Relaxed structures: P21/c NdSe2(100) on P63/mmc MoTe2(0001)

3 cells of NdSe2(100) on 10 of MoTe2(0001), with [011] along [5-4-10]; the film is strained by +3.6% and −0.3% in the plane and −0.9% along its normal. The learned potential PET-MAD placed the film on the substrate, for up to three pairs of terminations. DFT then relaxed up to 6 Å on each side of the interface, with the rest of the substrate held and the rest of the film rigid, and the same atoms of each slab alone.

The interface (40 Mo, 36 Nd, 72 Se and 80 Te atoms), relaxed in r2SCAN+rVV10:
228
Lattice="-1.7729 9.2123 0 -10.6375 -6.1415 0 0 0 64.8" pbc="T T F"
Te -8.87 -5.118 6.695
Te -10.642 -2.047 6.695
Te -7.097 -2.047 6.695
Te -3.551 -2.047 6.695
Te -8.87 1.024 6.695
Te -5.324 1.024 6.695
Te -1.778 1.024 6.695
Te -7.097 4.094 6.695
Te -3.551 4.094 6.695
Te -1.778 7.165 6.695
Mo -10.644 -4.094 8.485
Mo -7.099 -4.094 8.485
Mo -8.871 -1.023 8.485
Mo -5.326 -1.023 8.485
Mo -1.78 -1.023 8.485
Mo -10.644 2.048 8.485
Mo -7.099 2.048 8.485
Mo -3.553 2.048 8.485
Mo -5.326 5.119 8.485
Mo -1.78 5.119 8.485
Te -8.87 -5.118 10.278
Te -10.643 -2.047 10.278
Te -7.098 -2.047 10.278
Te -3.552 -2.047 10.278
Te -8.87 1.024 10.278
Te -5.325 1.024 10.278
Te -1.779 1.024 10.278
Te -7.098 4.094 10.278
Te -3.552 4.094 10.278
Te -1.779 7.165 10.278
Te -10.637 -4.094 13.756
Te -7.092 -4.094 13.756
Te -8.865 -1.024 13.756
Te -5.319 -1.024 13.756
Te -1.773 -1.024 13.756
Te -10.637 2.047 13.756
Te -7.092 2.047 13.756
Te -3.546 2.047 13.756
Te -5.319 5.118 13.756
Te -1.773 5.118 13.756
Mo -8.865 -5.118 15.552
Mo -10.637 -2.047 15.552
Mo -7.092 -2.047 15.552
Mo -3.546 -2.047 15.552
Mo -8.865 1.024 15.552
Mo -5.319 1.024 15.552
Mo -1.773 1.024 15.552
Mo -7.092 4.094 15.552
Mo -3.546 4.094 15.552
Mo -1.773 7.165 15.552
Te -10.637 -4.094 17.347
Te -7.092 -4.094 17.347
Te -8.865 -1.024 17.347
Te -5.319 -1.024 17.347
Te -1.773 -1.024 17.347
Te -10.637 2.047 17.347
Te -7.092 2.047 17.347
Te -3.546 2.047 17.347
Te -5.319 5.118 17.347
Te -1.773 5.118 17.347
Te -8.865 -5.118 20.876
Te -10.637 -2.047 20.876
Te -7.092 -2.047 20.876
Te -3.546 -2.047 20.876
Te -8.865 1.024 20.876
Te -5.319 1.024 20.876
Te -1.773 1.024 20.876
Te -7.092 4.094 20.876
Te -3.546 4.094 20.876
Te -1.773 7.165 20.876
Mo -10.637 -4.094 22.671
Mo -7.092 -4.094 22.671
Mo -8.865 -1.024 22.671
Mo -5.319 -1.024 22.671
Mo -1.773 -1.024 22.671
Mo -10.637 2.047 22.671
Mo -7.092 2.047 22.671
Mo -3.546 2.047 22.671
Mo -5.319 5.118 22.671
Mo -1.773 5.118 22.671
Te -8.865 -5.118 24.467
Te -10.637 -2.047 24.467
Te -7.092 -2.047 24.467
Te -3.546 -2.047 24.467
Te -8.865 1.024 24.467
Te -5.319 1.024 24.467
Te -1.773 1.024 24.467
Te -7.092 4.094 24.467
Te -3.546 4.094 24.467
Te -1.773 7.165 24.467
Te -10.627 -4.1 27.931
Te -7.078 -4.086 27.936
Te -8.865 -1.028 27.926
Te -5.308 -1.023 27.934
Te -1.76 -1.016 27.942
Te -3.544 2.041 27.931
Te -10.637 2.055 27.931
Te -7.094 2.05 27.929
Te -5.317 5.131 27.933
Te -1.78 5.121 27.929
Mo -10.645 -2.052 29.713
Mo -7.085 -2.036 29.727
Mo -3.531 -2.035 29.735
Mo -8.872 1.02 29.715
Mo -5.325 1.023 29.72
Mo -1.763 1.032 29.732
Mo -10.618 4.102 29.73
Mo -7.082 4.098 29.727
Mo -3.555 4.09 29.717
Mo -1.763 7.166 29.731
Te -10.614 -4.087 31.516
Te -7.06 -4.073 31.52
Te -8.885 -1.032 31.505
Te -5.308 -1.014 31.52
Te -1.742 -1.006 31.529
Te -7.109 2.038 31.51
Te -3.559 2.04 31.513
Te -10.624 2.055 31.518
Te -5.31 5.129 31.517
Te -1.79 5.102 31.508
Se -7.281 -0.827 34.901
Se -11.419 0.208 34.901
Se -1.764 2.233 34.886
Se -5.874 3.26 34.875
Se -10.118 4.225 34.901
Se -4.951 7.356 34.905
Nd -9.709 -2.497 35.714
Nd -3.206 4.68 35.714
Nd -7.332 5.702 35.709
Nd -0.638 -0.36 35.768
Nd -4.79 0.649 35.782
Nd -8.946 1.667 35.793
Se -10.242 -4.56 38.05
Se -7.446 -2.933 37.988
Se -2.793 0.265 38.012
Se -6.93 1.289 38.013
Se -11.079 2.31 38.026
Se -3.732 2.603 38.041
Se -7.873 3.626 38.034
Se -0.946 4.236 37.993
Se -5.082 5.262 37.992
Se -5.473 -1.422 38.056
Se -9.607 -0.4 38.058
Se -3.107 6.773 38.053
Nd -1.794 2.175 40.329
Nd -5.931 3.198 40.329
Nd -10.068 4.222 40.329
Nd -7.347 -0.847 40.355
Nd -11.484 0.177 40.355
Nd -4.983 7.342 40.355
Se -9.859 -2.437 41.105
Se -4.62 0.646 41.119
Se -8.757 1.669 41.119
Se -3.358 4.728 41.105
Se -7.495 5.752 41.105
Se -2.256 8.834 41.119
Se -1.877 2.172 43.342
Se -6.014 3.196 43.342
Se -10.151 4.22 43.342
Se -7.271 -0.889 43.358
Se -11.408 0.135 43.358
Se -4.907 7.3 43.358
Nd -9.788 -2.477 44.107
Nd -4.701 0.641 44.132
Nd -8.838 1.664 44.132
Nd -3.287 4.688 44.107
Nd -7.424 5.712 44.107
Nd -2.337 8.83 44.132
Se -7.516 -2.936 46.41
Se -2.761 0.24 46.417
Se -6.898 1.264 46.417
Se -11.035 2.287 46.417
Se -1.016 4.229 46.41
Se -5.152 5.252 46.41
Se -10.239 -4.61 46.451
Se -5.488 -1.43 46.458
Se -9.625 -0.406 46.458
Se -3.739 2.556 46.451
Se -7.875 3.579 46.451
Se -3.124 6.759 46.458
Nd -1.799 2.157 48.736
Nd -5.936 3.181 48.736
Nd -10.073 4.205 48.736
Nd -7.352 -0.864 48.762
Nd -11.489 0.159 48.762
Nd -4.988 7.324 48.762
Se -9.864 -2.454 49.511
Se -4.625 0.628 49.526
Se -8.762 1.652 49.526
Se -3.363 4.711 49.511
Se -7.5 5.734 49.511
Se -2.261 8.817 49.526
Se -1.882 2.155 51.749
Se -6.019 3.179 51.749
Se -10.156 4.202 51.749
Se -7.276 -0.906 51.765
Se -11.412 0.117 51.765
Se -4.912 7.283 51.765
Nd -9.793 -2.494 52.514
Nd -4.706 0.623 52.538
Nd -8.843 1.647 52.538
Nd -3.292 4.671 52.514
Nd -7.429 5.695 52.514
Nd -2.342 8.812 52.538
Se -10.21 -4.632 54.906
Se -7.514 -2.939 54.87
Se -5.531 -1.441 54.923
Se -9.668 -0.418 54.923
Se -2.772 0.217 54.88
Se -6.909 1.241 54.88
Se -11.046 2.264 54.88
Se -3.709 2.533 54.906
Se -7.846 3.557 54.906
Se -1.014 4.226 54.87
Se -5.151 5.249 54.87
Se -3.167 6.747 54.923
Nd -1.755 2.144 57.199
Nd -5.892 3.168 57.199
Nd -10.029 4.191 57.199
Nd -7.398 -0.868 57.255
Nd -11.535 0.156 57.255
Nd -5.034 7.321 57.255
Se -9.853 -2.485 58.072
Se -4.678 0.599 58.092
Se -8.815 1.623 58.092
Se -3.352 4.68 58.072
Se -7.489 5.704 58.072
Se -2.314 8.788 58.092

The strained slab of P21/c NdSe2(100) alone (36 Nd and 72 Se atoms), relaxed in r2SCAN+rVV10:
108
Lattice="-1.7729 9.2123 0 -10.6375 -6.1415 0 0 0 38.4" pbc="T T F"
Se -3.16 -1.821 7.623
Se -7.297 -0.798 7.623
Se -11.433 0.225 7.623
Se -1.72 2.246 7.604
Se -5.854 3.271 7.604
Se -9.993 4.293 7.604
Nd -9.679 -2.492 8.478
Nd -0.674 -0.363 8.543
Nd -4.81 0.661 8.543
Nd -8.948 1.683 8.543
Nd -3.179 4.673 8.478
Nd -7.315 5.697 8.478
Se -10.225 -4.552 10.805
Se -7.433 -2.917 10.756
Se -5.464 -1.409 10.819
Se -9.601 -0.385 10.819
Se -2.794 0.277 10.778
Se -6.93 1.3 10.777
Se -11.068 2.324 10.778
Se -3.724 2.613 10.805
Se -7.861 3.637 10.805
Se -0.933 4.248 10.756
Se -5.07 5.272 10.756
Se -3.1 6.78 10.819
Nd -7.335 -0.834 13.12
Nd -11.471 0.189 13.12
Nd -1.782 2.187 13.093
Nd -5.919 3.211 13.093
Nd -10.055 4.235 13.093
Nd -4.971 7.354 13.12
Se -9.847 -2.424 13.869
Se -4.607 0.658 13.883
Se -8.744 1.682 13.883
Se -3.346 4.741 13.869
Se -7.483 5.764 13.869
Se -2.244 8.847 13.883
Se -7.258 -0.876 16.122
Se -11.395 0.148 16.122
Se -1.865 2.185 16.106
Se -6.001 3.208 16.106
Se -10.138 4.232 16.106
Se -4.894 7.313 16.122
Nd -9.775 -2.464 16.871
Nd -4.688 0.653 16.896
Nd -8.825 1.677 16.896
Nd -3.274 4.701 16.871
Nd -7.411 5.725 16.871
Nd -2.324 8.842 16.896
Se -10.227 -4.597 19.215
Se -7.504 -2.924 19.175
Se -5.476 -1.417 19.222
Se -9.613 -0.394 19.222
Se -2.749 0.253 19.182
Se -6.885 1.276 19.182
Se -11.022 2.3 19.182
Se -3.726 2.568 19.215
Se -7.863 3.592 19.215
Se -1.003 4.241 19.175
Se -5.14 5.265 19.175
Se -3.112 6.771 19.222
Nd -7.339 -0.852 21.526
Nd -11.476 0.172 21.526
Nd -1.787 2.17 21.5
Nd -5.924 3.194 21.5
Nd -10.06 4.217 21.5
Nd -4.976 7.337 21.526
Se -9.852 -2.442 22.276
Se -4.612 0.641 22.29
Se -8.749 1.664 22.29
Se -3.351 4.723 22.276
Se -7.488 5.747 22.276
Se -2.248 8.83 22.29
Se -7.263 -0.893 24.529
Se -11.4 0.13 24.529
Se -1.87 2.167 24.513
Se -6.006 3.191 24.513
Se -10.143 4.215 24.513
Se -4.899 7.295 24.529
Nd -9.78 -2.482 25.278
Nd -4.693 0.636 25.303
Nd -8.83 1.66 25.303
Nd -3.28 4.684 25.278
Nd -7.416 5.707 25.278
Nd -2.329 8.825 25.303
Se -7.502 -2.927 27.635
Se -2.76 0.23 27.644
Se -6.897 1.253 27.644
Se -11.033 2.277 27.644
Se -1.001 4.239 27.635
Se -5.138 5.262 27.635
Se -10.197 -4.619 27.67
Se -5.519 -1.429 27.687
Se -9.656 -0.405 27.687
Se -3.697 2.546 27.67
Se -7.833 3.569 27.67
Se -3.155 6.76 27.687
Nd -7.386 -0.855 30.02
Nd -11.523 0.168 30.02
Nd -1.743 2.157 29.963
Nd -5.88 3.18 29.963
Nd -10.017 4.204 29.963
Nd -5.022 7.333 30.02
Se -9.841 -2.473 30.837
Se -3.34 4.692 30.837
Se -7.477 5.716 30.837
Se -4.665 0.612 30.856
Se -8.802 1.635 30.856
Se -2.302 8.8 30.856
